Tetragonal ZnHfBi from first principles

ZnHfBi was built from MgHfBi (P4/nmm; itself a constructed crystal) by replacing Mg by Zn.

How was it computed?
The geometry is from r2SCAN (our DFT code, 500 eV cutoff) under symmetry constraints. Values from PBEsol (our DFT code), the machine-learned potential PET-OMat-S and vdW-DF2 (VASP) follow a separate relaxation.

Computing times, on virtual CPUs of a shared Intel Xeon server
Method | k-points | One run
r2SCAN (our DFT code) | 9×9×5 | 2.5 min on 1 CPU
PBEsol (our DFT code) | 9×9×5 | 1.8 min on 1 CPU
vdW-DF2 (VASP) | 9×9×5 | not given
r2SCAN+SOC (our DFT code) | 9×9×5 | 3.9 min on 2 CPUs
HISS (our DFT code) | 7×7×4 | 3 min on 6 CPUs
HSE06 (our DFT code) | 7×7×4 | 3.3 min on 4 CPUs
PET-OMat-S | n/a | under 1 s on 1 CPU
One run is the wall time to compute the 6-atom cell from scratch, at fixed geometry with those k-points, plus any analysis of its bands, orbitals and charges, which differs between methods.

vdW-DF2 is the second nonlocal van der Waals functional, made for molecules. The density of states is a broadened average over interpolated bands, and can be 20% or more from the value at the Fermi level itself.

Where are the atoms?
The crystal is tetragonal, P4/nmm (No. 129, origin choice 1), with a = 4.352 Å, c = 7.059 Å. Its sites are Zn 2c (1/2, 0, 0.272); Hf 2a (0, 0, 0); Bi 2c (0, 1/2, 0.318).

What does the calculation predict?
Property | r2SCAN | PBEsol | PET-OMat-S | vdW-DF2
Formation energy (eV/atom) | −0.210 | −0.210 | −0.138 | −0.105
Volume per atom (Å³) | 22.28 | 21.69 | 22.68 | 25.24
Bulk modulus (GPa) | n/a | 77 | 66 | n/a
Density of states at E_F (states/eV per atom) | 0.42 | 0.44 | n/a | 0.51
Shear modulus (GPa) | n/a | 39 | 23 | n/a
Debye temperature from elasticity (K) | n/a | 218 | 169 | n/a
Highest phonon at Γ (cm⁻¹) | 175 | 176 | 166 | n/a

It has no band gap in r2SCAN, and the states at the Fermi level are mainly Hf d. It has none in HISS or HSE06 either.

What is known of its stability?
At 0 K, r2SCAN finds no imaginary vibration at the zone centre.